Relaxed structures: amorphous SiO2/HfO2 with an oxide layer of 75% Th and 25% Li

Each slab has the added oxide between SiO2 below and HfO2 above. Learned potentials melted, quenched and relaxed it. DFT then relaxed only its middle, for up to 12 steps.

A slab (Hf24Li2O109Si24Th6), relaxed in r2SCAN:
165
Lattice="10.5 0 0 0 10.5 0 0 0 29" pbc="T T F"
O 4.413 2.258 5.223
O 3.94 5.146 5.274
O 2.058 3.404 5.412
O 4.41 7.723 5.528
O 5.436 10.142 5.615
O 2.868 0.084 5.684
O 1.858 6.798 5.683
O 9.622 7.086 5.732
Si 3.628 3.621 5.757
O 0.536 1.276 5.921
O 7.02 7.79 5.889
Si 4.308 0.776 5.972
Si 3.434 6.524 6.01
O 0.703 9.109 6.102
Si 5.616 8.594 6.179
Si 0.883 2.815 6.341
O 10.113 3.799 6.253
O 7.891 5.193 6.362
Si 0.564 7.515 6.359
Si 1.424 10.497 6.421
Si 8.194 6.815 6.483
Si 8.693 3.921 7.026
O 8.135 2.381 7.074
O 3.928 3.719 7.346
O 4.317 1.161 7.564
O 3.536 6.479 7.619
O 5.439 8.671 7.795
O 1.507 2.741 7.858
O 1.609 0.13 8.043
O 0.491 7.145 7.956
O 6.822 0.281 8.092
O 8.406 7.182 8.063
Si 4.563 2.6 8.301
Si 7.302 1.797 8.358
O 6.127 2.892 8.399
O 8.848 4.271 8.587
Si 1.221 1.483 8.845
O 1.358 4.955 8.88
Si 6.03 9.64 8.946
Si 2.661 6.128 9.012
Si 9.74 7.282 9.002
O 10.171 1.285 9.27
Si 10.336 4.596 9.345
O 2.282 7.466 9.708
O 4.181 2.528 9.827
Li 3.02 9.015 9.818
O 7.909 1.972 9.874
O 3.715 5.297 9.934
O 4.764 10.084 9.945
O 9.944 6.019 10.008
O 9.49 8.471 10.033
O 7 8.969 10.024
O 1.848 1.783 10.291
Si 9.409 2.028 10.519
O 10.182 3.534 10.582
Si 8.128 8.329 10.992
Si 3.189 2.296 11.053
O 7.755 6.706 11.128
Si 3.98 5.098 11.513
O 5.595 4.913 11.644
Si 4.562 10.217 11.638
O 3.607 1.023 11.92
O 3.144 3.692 11.879
O 3.545 8.93 11.91
O 9.286 1.546 12.027
Si 6.838 5.805 12.232
O 1.149 7.286 12.171
O 5.926 0.021 12.388
O 8.511 8.892 12.422
Th 10.113 5.716 12.466
O 3.506 6.312 12.467
O 7.944 4.695 12.727
Si 2.64 7.705 12.653
Th 7.14 1.915 13.222
O 6.317 6.964 13.188
Li 9.78 0.024 13.301
O 5.237 2.54 13.932
O 0.848 4.731 13.995
O 2.417 8.194 14.2
O 9.697 6.945 14.265
O 7.98 0.219 14.426
O 0.783 0.588 14.584
Th 7.641 8.155 14.569
Th 1.262 2.627 15.389
O 3.211 1.163 15.547
O 7.427 2.505 15.52
O 7.402 6.193 15.527
Hf 2.166 9.828 15.542
Th 0.725 6.371 15.723
Hf 4.696 2.481 15.78
O 3.12 3.815 15.836
O 6.103 9.377 15.918
O 10.208 4.091 16.309
Hf 7.533 0.498 16.364
O 0.785 8.544 16.377
O 3.599 8.908 16.564
O 8.648 9.2 16.619
Th 7.518 4.607 16.837
Si 5.099 8.736 17.046
O 5.268 4.065 17.132
O 5.758 1.29 17.187
O 1.443 0.305 17.475
O 5.49 7.204 17.512
O 9.137 0.985 17.553
O 9.326 6.028 17.648
O 1.785 5.722 17.712
O 1.634 3.05 17.758
Hf 10.266 9.638 17.798
Hf 3.433 4.245 17.981
Hf 0.033 4.262 18.367
O 5.398 9.5 18.479
O 8.594 3.512 18.581
O 3.786 2.452 18.822
Hf 5.196 0.91 19.143
O 0.164 8.073 19.058
Hf 1.846 1.44 19.197
Hf 8.961 1.718 19.441
Hf 1.98 6.944 19.435
Hf 8.852 6.941 19.41
Hf 5.698 7.523 19.495
O 7.527 8.38 19.507
O 7.065 5.821 19.645
O 3.619 7.876 19.563
O 0.015 0.228 19.71
O 7.125 0.804 19.745
O 0.251 2.74 19.712
O 3.36 5.255 19.724
O 3.412 0.219 19.859
O 0.114 5.583 19.894
O 1.835 1.426 21.457
O 5.337 1.424 21.455
O 8.837 1.424 21.455
O 1.836 6.677 21.465
O 5.335 6.675 21.459
O 8.841 6.673 21.462
O 5.337 4.15 21.656
O 8.84 4.149 21.655
O 1.838 4.151 21.657
O 1.838 9.399 21.654
O 5.339 9.398 21.652
O 8.842 9.397 21.655
Hf 0.09 0.013 21.942
Hf 3.589 0.013 21.94
Hf 7.091 0.011 21.939
Hf 0.089 5.265 21.949
Hf 3.588 5.265 21.948
Hf 7.089 5.262 21.946
Hf 1.837 2.677 23.043
Hf 5.338 2.675 23.041
Hf 8.838 2.675 23.041
Hf 1.838 7.929 23.047
Hf 5.339 7.928 23.044
Hf 8.84 7.927 23.046
O 0.085 1.381 23.414
O 3.59 1.382 23.411
O 7.088 1.383 23.409
O 0.086 6.632 23.423
O 3.594 6.633 23.419
O 7.086 6.634 23.414
O 0.088 3.822 23.471
O 3.587 3.823 23.471
O 7.088 3.823 23.469
O 0.091 9.074 23.47
O 3.588 9.075 23.467
O 7.09 9.075 23.466

A slab (Hf24Li2O109Si24Th6), relaxed in r2SCAN:
165
Lattice="10.5 0 0 0 10.5 0 0 0 29" pbc="T T F"
O 0.461 9.756 5.097
O 0.655 1.933 5.202
O 9.621 7.134 5.292
O 3.019 0.403 5.529
O 9.746 4.379 5.596
Si 1.363 0.512 5.706
Si 9.87 8.713 5.79
O 8.379 9.39 5.78
Si 10.28 2.947 6.187
Si 9.252 5.818 6.24
O 5.738 10.232 6.209
O 7.651 5.815 6.645
O 3.642 8.702 6.648
Si 4.124 10.233 6.587
O 8.962 2.128 6.725
O 4.944 6.432 6.723
Si 7.14 9.61 6.837
O 2.16 6.698 7.186
O 0.056 8.493 7.243
O 1.25 0.537 7.322
Si 6.43 6.566 7.438
Si 3.674 7.267 7.358
O 0.745 3.134 7.502
O 6.796 8.162 7.501
O 10.139 5.967 7.596
Si 0.728 7.141 7.839
O 7.773 0.113 7.951
O 4.055 0.388 8.08
Si 8.644 1.46 8.177
Si 0.999 1.764 8.359
O 10.064 1.315 8.992
O 6.143 5.999 8.959
O 3.961 7.389 8.953
O 7.787 2.465 9.081
O 2.222 1.8 9.401
O 0.927 7.157 9.411
Si 3.359 0.631 9.486
O 2.666 9.708 9.83
Si 5.052 6.835 10.07
Li 8.699 6.031 10.419
O 4.508 1.087 10.552
Si 7.667 3.039 10.605
O 6.029 3.275 10.661
O 8.54 4.357 10.891
Si 1.159 6.61 10.902
O 4.826 8.41 10.887
O 1.583 5.063 11.094
Si 3.209 8.838 11.091
Si 4.873 2.462 11.373
O 4.967 5.951 11.372
O 10.154 6.816 11.514
O 2.312 7.568 11.48
O 3.496 3.241 11.567
O 7.417 9.526 11.583
O 8.134 2.09 11.834
Si 2.232 4.043 12.229
O 3.189 9.934 12.265
O 10.213 10.159 12.269
Si 8.706 9.675 12.536
O 1.093 2.955 12.654
O 5.456 1.902 12.845
Th 5.555 9.845 12.918
Si 9.748 6.928 13.122
Th 9.255 3.575 13.211
O 8.801 8.213 13.301
O 6.524 4.292 13.415
O 2.83 4.893 13.446
Th 1.422 0.529 13.531
O 8.846 5.703 13.518
Th 4.774 5.853 13.794
O 0.691 6.96 13.831
O 4.366 8.003 13.767
O 7.958 10.461 13.798
Si 6.066 2.91 14.059
O 3.569 0.61 14.496
O 9.932 1.419 14.453
O 7.423 2.268 14.716
O 1.584 9.215 14.808
Si 8.456 1.006 14.927
O 6.092 9.296 15.004
O 4.862 3.232 15.076
Si 0.927 7.774 15.24
O 9.895 3.881 15.401
O 9.936 7.973 15.822
O 1.744 2.661 15.856
Hf 3.62 1.916 16.044
O 5.531 6.565 15.965
Th 4.013 9.048 16.02
O 2.073 7.054 16.13
Th 7.807 8.356 16.258
O 8.381 0.357 16.387
Si 0.427 3.392 16.505
O 5.193 0.745 16.62
O 2.609 0.186 16.93
O 0.86 4.579 17.563
O 5.981 8.7 17.725
O 10.332 2.418 17.751
O 3.818 5.128 17.98
Hf 5.451 6.454 17.969
O 3.656 7.66 17.995
O 3.752 2.367 18.143
O 7.316 2.367 18.141
O 7.493 6.816 18.09
Hf 2.02 6.207 18.165
O 0.325 7.254 18.28
O 8.827 9.187 18.298
Hf 8.881 0.848 18.387
Hf 5.651 1.107 18.503
Li 9.197 6.314 18.711
O 0.224 0.101 18.762
Hf 2.19 0.729 18.796
O 4.163 10.441 19.21
O 7.133 0.05 19.387
O 5.824 4.817 19.351
O 9.101 4.661 19.546
Hf 7.298 8.507 19.537
Hf 0.295 3.591 19.553
Hf 3.874 3.814 19.565
Hf 0.188 8.673 19.584
Hf 7.406 3.617 19.709
O 2.008 4.73 19.763
Hf 3.685 8.606 19.784
O 1.989 9.705 20.025
O 9.091 2.11 20.116
O 1.926 2.234 20.102
O 2.105 7.299 20.102
O 5.492 7.533 20.082
O 5.497 2.382 20.15
O 9.009 7.607 20.241
O 0.276 3.403 21.798
O 3.773 3.404 21.796
O 7.275 3.405 21.796
O 0.278 8.656 21.792
O 3.776 8.654 21.794
O 7.278 8.656 21.793
O 0.275 0.876 21.992
O 3.775 0.877 21.988
O 7.277 0.879 21.99
O 0.273 6.127 21.992
O 3.776 6.128 21.991
O 7.273 6.127 21.99
Hf 2.025 1.991 22.28
Hf 5.526 1.992 22.278
Hf 9.027 1.992 22.281
Hf 2.024 7.241 22.276
Hf 5.525 7.243 22.277
Hf 9.023 7.241 22.278
Hf 0.274 4.655 23.382
Hf 3.774 4.655 23.38
Hf 7.272 4.655 23.38
Hf 0.275 9.903 23.379
Hf 3.775 9.905 23.378
Hf 7.276 9.906 23.378
O 2.024 8.61 23.747
O 5.527 8.611 23.748
O 9.025 8.61 23.749
O 2.026 0.55 23.806
O 5.524 0.551 23.802
O 9.024 0.552 23.807
O 2.025 3.359 23.753
O 5.524 3.359 23.75
O 9.026 3.36 23.753
O 2.025 5.801 23.803
O 5.524 5.801 23.805
O 9.021 5.801 23.806

A slab (Hf24Li2O109Si24Th6), relaxed in r2SCAN:
165
Lattice="10.5 0 0 0 10.5 0 0 0 29" pbc="T T F"
O 3.448 8.718 5.135
O 0.634 7.739 5.289
O 6.03 9.548 5.264
O 8.596 8.468 5.623
O 4.009 0.845 5.731
Si 4.506 9.771 5.846
O 7.993 0.663 5.896
Si 2.166 7.961 5.861
O 9.42 3.087 6.014
Si 7.485 9.611 6.037
O 9.349 5.873 6.106
O 2.666 6.396 6.087
O 3.148 3.468 6.198
Si 9.773 7.464 6.179
O 10.472 0.589 6.28
Si 9.185 1.55 6.574
Si 3.411 1.947 6.793
Si 9.834 4.478 6.82
Si 2.521 4.906 6.795
O 0.948 4.583 6.969
O 1.863 9.152 6.975
Si 1.078 0.036 7.336
O 4.611 9.432 7.444
O 2.069 1.305 7.452
O 7.209 9.273 7.6
O 10.144 7.732 7.756
O 4.399 2.02 8.091
O 8.902 1.745 8.174
O 3.348 5.159 8.152
O 9.188 4.302 8.308
Si 5.838 8.989 8.398
O 0.243 10.16 8.676
O 5.655 7.423 8.787
Si 10.168 8.694 9.087
Si 8.847 3.028 9.175
Si 4.899 1.147 9.468
O 5.401 10.073 9.529
Si 3.366 5.491 9.707
O 2.934 7.038 9.881
O 8.781 8.908 9.934
O 7.562 3.634 9.965
O 4.934 5.37 10.117
O 6.221 1.681 10.185
O 0.613 7.979 10.159
O 9.965 2.771 10.324
Si 5.817 6.692 10.276
O 2.522 4.497 10.628
O 3.726 1.24 10.674
O 7.286 6.29 10.865
Si 2.045 7.927 10.883
O 2.593 9.46 10.952
Si 6.72 2.875 11.15
O 5.126 7.644 11.381
Si 8.714 8.905 11.574
Si 3.44 0.025 11.774
Si 9.523 3.264 11.798
O 5.477 3.485 11.9
O 9.353 4.872 11.934
O 7.177 9.033 12.047
O 8.064 2.487 12.136
Si 8.311 6.112 12.124
O 9.251 7.444 12.125
O 9.688 9.946 12.303
Th 3.161 3.314 12.37
O 1.948 7.379 12.377
O 4.747 9.951 12.493
Si 5.694 8.619 12.561
O 0.135 2.813 12.868
O 2.636 0.835 12.988
Li 0.256 7.873 13.306
O 7.729 5.963 13.608
O 2.171 4.71 13.879
Th 9.402 0.936 13.989
O 5.464 7.847 13.951
O 4.238 2.898 14.16
O 7.515 10.405 14.424
Th 2.87 7.033 14.457
Si 2.357 0.365 14.615
O 1.979 9.298 14.559
O 0.646 6.669 14.83
O 8.936 2.963 14.899
Th 0.107 4.577 14.882
O 1.037 1.196 15.159
O 4.568 5.495 15.184
Si 4.79 3.872 15.274
O 6.406 3.869 15.38
Th 6.81 6.434 15.59
O 3.559 0.595 15.659
O 8.617 8.239 16.08
Hf 7.283 9.944 16.277
O 8.952 0.873 16.412
Hf 7.705 2.807 16.508
O 8.557 4.971 16.602
O 3.184 7.792 16.583
O 5.996 8.376 16.629
Li 2.06 9.294 16.608
O 4.116 3.32 16.658
O 6.317 1.195 16.817
O 0.475 3.774 17.074
Hf 4.262 1.206 17.485
Th 0.318 1.534 17.663
Hf 9.594 8.194 17.774
O 0.49 9.607 17.793
O 0.414 6.572 17.919
O 6.434 3.536 18.027
O 5.725 6.149 17.962
Hf 4.442 7.84 18.031
O 2.445 0.497 18.114
O 8.859 2.737 18.377
Hf 9.69 4.919 18.381
O 8.096 9.612 18.401
O 4.967 9.932 18.414
Hf 4.495 4.243 18.461
O 3.276 5.807 18.748
O 8.48 6.803 18.68
O 3.977 2.476 19.014
O 2.935 8.296 19.404
Hf 1.634 6.541 19.586
Hf 1.604 9.84 19.618
Hf 6.585 9.884 19.593
Hf 7.293 2.999 19.708
Hf 6.904 6.219 19.664
O 0.411 0.969 19.94
O 8.296 4.714 19.943
O 0.508 4.892 19.983
O 5.881 8.016 20.037
O 6.259 1.248 20.083
O 0.386 8.211 20.085
O 5.711 4.563 20.159
O 1.705 2.922 21.757
O 6.954 2.912 21.758
O 1.707 6.41 21.752
O 6.956 6.414 21.755
O 1.707 9.914 21.756
O 6.957 9.908 21.757
O 9.677 2.917 21.948
O 4.431 6.412 21.948
O 9.68 6.414 21.945
O 4.431 9.911 21.948
O 4.429 2.912 21.951
O 9.682 9.917 21.95
Hf 0.295 1.167 22.241
Hf 5.546 1.161 22.241
Hf 0.298 4.665 22.238
Hf 5.546 4.663 22.24
Hf 0.298 8.163 22.236
Hf 5.549 8.161 22.241
Hf 2.961 2.913 23.339
Hf 8.211 2.914 23.341
Hf 2.962 6.411 23.336
Hf 8.214 6.412 23.338
Hf 2.962 9.91 23.338
Hf 8.212 9.912 23.339
O 1.668 1.169 23.71
O 6.918 1.162 23.711
O 1.669 4.669 23.713
O 6.921 4.666 23.711
O 1.67 8.162 23.707
O 6.921 8.163 23.714
O 4.108 1.16 23.763
O 9.359 1.165 23.766
O 4.111 4.662 23.764
O 9.362 4.664 23.764
O 4.111 8.161 23.764
O 9.362 8.162 23.76

A slab (Hf24Li2O109Si24Th6), relaxed in r2SCAN:
165
Lattice="10.5 0 0 0 10.5 0 0 0 29" pbc="T T F"
O 6.463 9.793 5.246
O 0.962 0.732 5.299
O 8.982 10.395 5.307
O 3.79 0.089 5.528
O 9.45 2.54 5.548
O 8.366 7.775 5.484
O 7.145 3.904 5.627
Si 7.912 9.303 5.825
Si 9.97 1.032 5.907
O 9.337 5.275 5.857
O 4.889 5.607 5.93
O 4.597 8.189 5.974
Si 5.062 9.721 6.084
Si 2.286 0.317 6.164
O 4.737 3.018 6.17
Si 8.681 3.822 6.195
Si 5.747 4.28 6.362
Si 9.066 6.73 6.539
Si 4.341 6.861 6.835
O 0.046 7.358 6.869
O 1.889 9.407 6.875
O 2.49 1.681 7.037
O 2.732 6.909 7.18
Si 3.699 2.698 7.36
Si 1.471 7.931 7.433
O 9.979 0.842 7.523
O 7.829 9.237 7.459
O 5.452 10.163 7.623
O 8.748 3.639 7.815
O 8.011 6.479 7.798
O 3.157 4.156 7.9
O 6.177 4.528 7.912
O 5.326 6.929 8.145
O 0.675 4.201 8.539
Si 6.609 5.971 8.519
Si 6.807 9.943 8.513
O 4.516 2.015 8.579
O 7.629 0.812 8.881
Si 9.255 0.786 8.953
O 1.19 8.062 9.005
Si 9.75 3.63 9.075
Si 2.149 4.266 9.164
O 9.759 9.899 9.608
O 9.766 2.124 9.721
O 6.549 9.173 9.903
O 2.481 2.92 10.015
Si 0.661 9.202 9.996
Si 3.99 2.305 10.121
O 6.871 6.01 10.096
O 1.787 10.367 10.07
O 2.354 5.493 10.202
O 9.325 4.613 10.262
O 4.998 3.311 10.89
O 3.745 1.102 11.208
O 0.495 8.5 11.435
Si 2.307 0.356 11.534
Si 6.873 9.33 11.51
Si 7.052 6.184 11.684
Si 2.152 5.482 11.835
O 8.137 10.245 11.836
Si 9.572 4.633 11.872
O 6.868 7.754 12.116
O 0.635 5.009 12.171
O 1.162 1.107 12.349
O 8.51 5.809 12.324
Si 4.864 4.015 12.374
O 5.963 5.214 12.379
O 2.736 9.518 12.393
O 5.607 9.857 12.358
O 9.184 3.254 12.55
O 3.327 4.579 12.511
O 2.369 6.944 12.48
Si 1.588 8.36 12.644
Li 4.909 1.036 12.886
Th 9.48 1.132 13.096
O 5.14 2.948 13.549
O 0.785 8.592 13.974
Hf 5.204 8.8 14.062
O 5.264 6.728 14.469
O 9.154 9.915 14.695
O 4.794 0.263 14.784
O 7.728 1.681 14.794
O 3.47 8.45 14.899
O 10.327 1.99 15.225
O 6.535 8.74 15.55
Th 7.139 6.339 15.65
Th 5.791 2.209 15.691
Hf 10.281 8.473 15.707
O 9.359 6.588 15.873
O 1.409 7.15 16.001
Th 3.472 6.423 16.092
Hf 8.969 0.696 16.234
Th 2.838 10.186 16.195
O 2.674 1.893 16.262
O 6.376 4.366 16.342
O 1.62 4.616 16.275
O 0.648 10.069 16.458
Hf 0.962 2.776 16.688
O 7.147 0.916 17.157
Hf 0.331 5.88 17.239
O 5.517 6.838 17.189
O 8.554 9.176 17.236
Hf 6.483 9.563 17.418
O 4.689 0.347 17.646
O 3.196 8.238 17.644
O 9.928 4.155 17.704
O 10.057 1.494 17.754
O 4.064 4.477 17.756
O 0.043 7.782 18.047
O 7.817 6.179 18.308
Hf 5.853 5.2 18.435
O 1.846 5.88 18.812
O 1.84 2.621 18.91
O 1.996 10.49 18.917
O 7.002 3.758 19.113
Hf 8.759 7.967 19.15
O 6.886 8.723 19.139
Hf 3.752 0.867 19.375
Hf 2.984 4.244 19.41
Hf 8.794 4.4 19.394
Th 1.973 8.145 19.409
Hf 0.288 1.054 19.457
Li 5.356 7.964 19.829
O 4.343 2.715 19.948
O 4.636 5.998 19.903
O 10.029 9.648 19.916
O 9.817 2.725 20.039
O 9.696 6.218 19.976
O 4.303 9.589 20.016
O 3.174 0.922 21.593
O 8.427 0.928 21.579
O 3.174 4.411 21.6
O 8.427 4.424 21.579
O 3.177 7.91 21.592
O 8.429 7.921 21.576
O 0.451 0.924 21.788
O 5.697 0.924 21.776
O 0.452 4.422 21.791
O 5.699 4.422 21.782
O 0.455 7.924 21.783
O 5.7 7.92 21.773
Hf 4.579 2.672 22.078
Hf 9.836 2.674 22.071
Hf 4.582 6.17 22.078
Hf 9.838 6.174 22.067
Hf 4.584 9.67 22.07
Hf 9.839 9.674 22.068
Hf 1.919 0.92 23.179
Hf 7.168 0.924 23.161
Hf 1.917 4.419 23.184
Hf 7.171 4.424 23.164
Hf 1.919 7.919 23.177
Hf 7.17 7.923 23.159
O 8.458 2.677 23.536
O 8.459 6.178 23.531
O 3.211 9.665 23.541
O 8.458 9.674 23.529
O 0.767 2.671 23.608
O 3.21 2.664 23.557
O 6.019 2.674 23.598
O 0.767 6.174 23.604
O 3.209 6.168 23.552
O 6.019 6.177 23.598
O 0.768 9.671 23.605
O 6.019 9.674 23.591

A slab (Hf24Li2O109Si24Th6), relaxed in r2SCAN:
165
Lattice="10.5 0 0 0 10.5 0 0 0 29" pbc="T T F"
O 3.967 4.629 5.15
O 3.258 1.998 5.385
O 1.226 3.705 5.441
O 4.621 7.228 5.483
Si 2.859 3.557 5.745
O 6.643 5.344 5.813
Si 5.016 5.669 5.897
O 6.356 9.007 6.147
O 9.648 1.973 6.213
O 9.304 4.615 6.193
O 3.869 9.921 6.202
O 8.404 7.239 6.251
Si 10.417 3.417 6.424
Si 4.815 8.59 6.417
O 8.76 9.915 6.374
Si 3.644 0.997 6.632
Si 8.084 5.656 6.578
Si 7.81 8.662 6.779
Si 8.967 0.831 7.162
O 5.014 1.647 7.221
O 2.965 3.715 7.356
O 4.716 5.544 7.475
O 7.546 1.38 7.72
O 2.458 1.23 7.774
O 0.539 3.223 7.942
O 4.599 8.04 7.946
O 2.336 6.853 8.13
O 8.011 5.58 8.206
Si 2.073 2.758 8.309
Si 6.07 1.26 8.368
Si 3.93 6.607 8.372
O 7.625 8.585 8.412
O 9.85 0.458 8.457
O 5.637 10.237 8.736
O 10.43 6.488 8.93
O 0.984 8.976 9.022
Si 1.224 7.386 9.181
Si 9.083 5.73 9.435
Si 6.792 9.403 9.547
Si 10.311 9.93 9.633
O 6.115 2.189 9.704
O 2.473 2.942 9.858
O 9.52 4.319 10.038
O 4.181 6.386 9.955
O 7.5 0.137 10.344
O 9.338 8.842 10.355
O 8.445 6.458 10.727
O 1.776 7.124 10.689
O 0.281 0.393 10.823
O 6.724 8.365 10.794
Si 7.116 1.615 10.889
O 8.591 2.222 11.045
Si 3.3 6.931 11.208
Si 8.276 7.97 11.231
Si 2.135 2.673 11.424
Si 9.549 3.479 11.415
O 0.63 3.163 11.67
O 2.448 1.092 11.795
O 3.891 8.296 11.845
Si 1.07 0.26 12.235
Li 4.445 1.018 12.272
O 6.311 1.676 12.282
O 3.212 5.839 12.365
O 3.204 3.293 12.476
O 1.281 9.246 12.685
O 8.892 4.066 12.755
O 8.588 8.182 12.799
Si 3.756 4.609 13.264
O 0.406 1.117 13.423
O 5.346 4.563 13.392
Si 4.296 8.574 13.405
O 5.781 7.983 13.688
O 4.354 10.189 13.702
Th 7.235 3.198 13.993
Th 0.262 7.885 14.122
Li 5.831 6.194 14.366
O 3.297 7.784 14.417
Th 7.297 9.477 14.453
O 7.969 1.09 14.62
O 3.071 4.832 14.737
O 9.572 9.507 14.939
O 9.697 6.142 15.11
O 7.187 5.229 15.159
O 5.263 2.491 15.411
Th 10.216 1.223 15.503
Th 3.658 0.863 15.666
O 1.695 10.161 15.766
Si 8.299 6.156 15.886
Hf 3.104 6.452 15.924
O 1.78 2.397 16.012
O 8.902 3.174 16.06
O 1.387 7.512 16.101
O 7.999 7.795 16.06
O 5.013 6.21 16.325
O 5.692 9.773 16.26
Th 5.262 4.045 17.032
Hf 1.544 9.077 17.446
O 8.159 5.613 17.468
O 10.181 10.099 17.507
O 2.974 4.967 17.721
O 3.402 10.173 17.666
O 3.682 2.278 17.757
Hf 1.767 3.247 17.809
O 3.344 7.669 17.821
O 10.434 2.127 17.905
Hf 5.097 8.844 17.912
O 6.98 2.749 18.01
Hf 8.904 3.599 18.022
Hf 8.707 8.63 17.967
O 10.434 7.685 18.093
O 6.827 7.896 18.241
O 0.297 4.636 18.26
O 5.349 5.117 19.084
O 8.331 10.311 19.107
O 5.385 10.36 19.186
Hf 10.267 0.739 19.325
Hf 3.551 6.283 19.346
O 1.56 10.254 19.332
Hf 3.478 0.967 19.351
Hf 6.852 1.294 19.429
Hf 7.025 6.214 19.407
Hf 10.32 6.194 19.421
O 1.863 2.356 19.721
O 8.588 4.948 19.731
O 8.743 2.228 19.857
O 1.698 6.928 19.884
O 5.023 7.555 19.876
O 8.697 7.551 19.85
O 5.103 2.222 19.961
O 3.425 1.055 21.511
O 6.922 1.057 21.509
O 10.421 1.055 21.506
O 3.425 6.305 21.509
O 6.918 6.306 21.511
O 10.423 6.304 21.507
O 3.426 3.582 21.702
O 6.92 3.583 21.704
O 10.425 3.58 21.702
O 3.426 8.832 21.703
O 6.921 8.834 21.701
O 10.423 8.832 21.702
Hf 1.675 2.466 21.99
Hf 5.173 2.465 21.994
Hf 8.672 2.466 21.991
Hf 1.673 7.718 21.988
Hf 5.173 7.715 21.992
Hf 8.672 7.718 21.991
Hf 3.425 5.052 23.093
Hf 6.922 5.051 23.095
Hf 10.425 5.052 23.09
Hf 3.426 10.301 23.094
Hf 6.924 10.303 23.093
Hf 10.424 10.305 23.091
O 1.669 1.098 23.463
O 5.177 1.096 23.469
O 8.675 1.096 23.466
O 1.676 3.904 23.517
O 5.171 3.902 23.524
O 8.673 3.902 23.517
O 1.671 6.346 23.46
O 5.173 6.345 23.467
O 8.675 6.343 23.461
O 1.676 9.156 23.515
O 5.174 9.153 23.52
O 8.672 9.154 23.517

A slab (Hf24Li2O109Si24Th6), relaxed in r2SCAN:
165
Lattice="10.5 0 0 0 10.5 0 0 0 30" pbc="T T F"
O 2.502 4.258 5.479
O 5.231 5.897 5.701
O 10.445 3.09 5.897
Si 3.899 4.96 6.128
O 7.493 2.953 6.323
O 7.966 6.501 6.358
Si 1.437 3.488 6.492
O 4.702 3.563 6.456
Si 9.06 3.06 6.838
Si 6.396 6.218 6.845
O 0.376 6.528 6.871
O 3.147 6.063 7.101
O 2.119 2.193 7.156
Si 6.14 3.351 7.205
Si 9.309 6.097 7.241
O 9.16 4.525 7.482
O 5.918 7.503 7.701
O 6.425 4.864 7.782
Si 1.668 5.991 7.791
O 9.197 1.808 7.871
O 1.319 4.409 7.852
O 5.834 2.175 8.275
O 5.696 10.062 8.439
O 3.481 0.656 8.521
Si 2.323 1.757 8.709
O 9.209 6.753 8.689
Si 5.029 0.92 8.939
Si 6.169 8.598 8.86
O 7.749 8.847 9.052
O 0.892 1.212 9.23
O 1.892 6.64 9.271
Si 9.854 1.72 9.354
O 3 2.904 9.677
Si 8.654 7.727 9.82
O 5.352 8.011 10.069
O 9.826 3.112 10.157
O 9.091 0.636 10.28
O 5.25 1.081 10.516
Li 0.131 10.149 10.522
O 7.713 6.814 10.786
O 9.804 8.44 10.793
Si 2.172 6.526 10.862
Si 3.415 3.583 11.115
O 2.728 5.057 11.15
O 3.061 7.83 11.258
O 5.01 4.027 11.398
Si 4.663 8.009 11.523
Si 9.195 3.244 11.661
Th 6.94 0.506 11.78
O 9.194 4.852 11.761
O 0.854 6.664 11.787
O 7.759 2.579 11.931
Si 8.208 6.032 12.117
O 5.032 6.598 12.205
O 2.93 2.62 12.298
Si 10.372 7.827 12.274
O 5.237 9.28 12.269
Si 5.391 5.1 12.565
O 10.214 2.646 12.772
O 9.03 7.19 12.919
O 7.004 5.327 12.992
O 0.655 8.911 13.173
O 7.725 9.805 13.472
O 5.527 1.345 13.863
O 4.596 4.62 13.902
Li 4.8 9.829 13.91
O 2.998 10.206 13.971
O 0.826 0.815 14.156
O 2.068 4.812 14.236
Si 10.242 2.021 14.269
Si 1.47 9.811 14.324
Th 3.234 2 14.384
O 9.802 5.427 14.638
O 8.859 1.544 14.861
Si 3.478 5.393 14.866
O 3.609 6.981 14.861
O 6.887 7.564 14.884
Si 7.693 8.986 14.893
Si 0.665 4.726 15.128
Hf 6.914 1.733 15.241
O 0.516 3.101 15.217
Hf 7.756 5.61 15.35
O 7.081 3.735 15.415
O 9.174 8.631 15.413
O 1.381 9.264 15.852
O 6.856 10.063 15.878
O 2.608 1.408 16.346
O 3.778 4.808 16.361
O 1.119 5.469 16.499
O 6.274 5.893 16.664
Th 4.711 7.486 16.801
Th 10.413 7.491 16.83
O 5.867 1.789 16.912
O 8.854 5.526 17.031
O 4.102 9.784 17.373
Hf 2.173 10.495 17.641
Th 5.957 4.099 17.929
Hf 5.987 10.432 17.883
O 0.353 0.903 18.236
O 2.941 7.306 18.237
O 8.777 8.298 18.177
O 6.22 8.408 18.245
O 7.95 3.106 18.483
O 4.015 3.2 18.539
Th 2.432 4.889 18.505
O 0.829 8.904 18.509
O 7.847 0.383 18.648
O 0.567 3.545 18.601
Hf 9.305 4.631 18.839
O 4.832 5.859 18.97
O 0.206 6.189 18.95
Hf 9.607 10.041 19.005
O 2.559 0.915 19.463
O 7.779 5.777 19.563
O 5.635 0.802 19.675
Hf 7.597 7.668 19.782
Hf 0.713 2.097 19.991
Hf 7.684 1.925 20.112
Hf 4.071 7.349 20.139
Hf 4.118 2.06 20.156
Hf 0.98 7.572 20.175
O 9.546 0.873 20.498
O 5.997 3.197 20.504
O 2.438 6.117 20.471
O 2.381 3.261 20.604
O 9.402 3.404 20.575
O 9.484 8.527 20.562
O 2.582 8.714 20.603
O 5.863 8.297 20.666
O 0.696 2.141 22.236
O 4.193 2.141 22.236
O 7.695 2.144 22.235
O 0.697 7.392 22.238
O 4.195 7.392 22.239
O 7.699 7.393 22.238
O 0.702 4.669 22.433
O 4.2 4.668 22.432
O 7.701 4.67 22.43
O 0.7 9.917 22.432
O 4.199 9.917 22.432
O 7.7 9.919 22.429
Hf 2.45 3.553 22.722
Hf 5.95 3.555 22.72
Hf 9.45 3.555 22.72
Hf 2.449 8.804 22.724
Hf 5.949 8.805 22.721
Hf 9.449 8.805 22.722
Hf 0.7 0.89 23.82
Hf 4.2 0.89 23.82
Hf 7.701 0.891 23.818
Hf 0.702 6.14 23.822
Hf 4.202 6.138 23.822
Hf 7.702 6.139 23.821
O 2.446 2.183 24.195
O 5.947 2.184 24.191
O 9.447 2.184 24.191
O 2.453 4.992 24.247
O 5.953 4.993 24.246
O 9.451 4.993 24.245
O 2.447 7.433 24.197
O 5.948 7.434 24.194
O 9.45 7.434 24.195
O 2.451 10.242 24.246
O 5.952 10.243 24.245
O 9.45 10.243 24.245
